Relaxed surfaces of TiAg2 (P-3m1)

Miller indices refer to the conventional cell with roughly a = 2.9 Å, c = 7.0 Å. A slab's termination, or an adsorbate's site, needn't be the most stable one. Unless it was free, the lattice is the bulk crystal's, which may come from another functional.

A (0001) slab (8 Ag and 4 Ti atoms), relaxed in r2SCAN+D4:
12
Lattice="2.825 0 0 0 5.0618 0 0 0 26.5611" pbc="T T F"
Ag 1.412 0.738 7.38
Ag 0 3.269 7.38
Ti 1.412 2.358 9.704
Ti 0 4.889 9.704
Ag 0 1.438 12.071
Ag 1.412 3.969 12.071
Ag 1.412 0.57 14.49
Ag 0 3.101 14.49
Ti 1.412 2.182 16.857
Ti 0 4.712 16.857
Ag 0 1.271 19.181
Ag 1.412 3.801 19.181
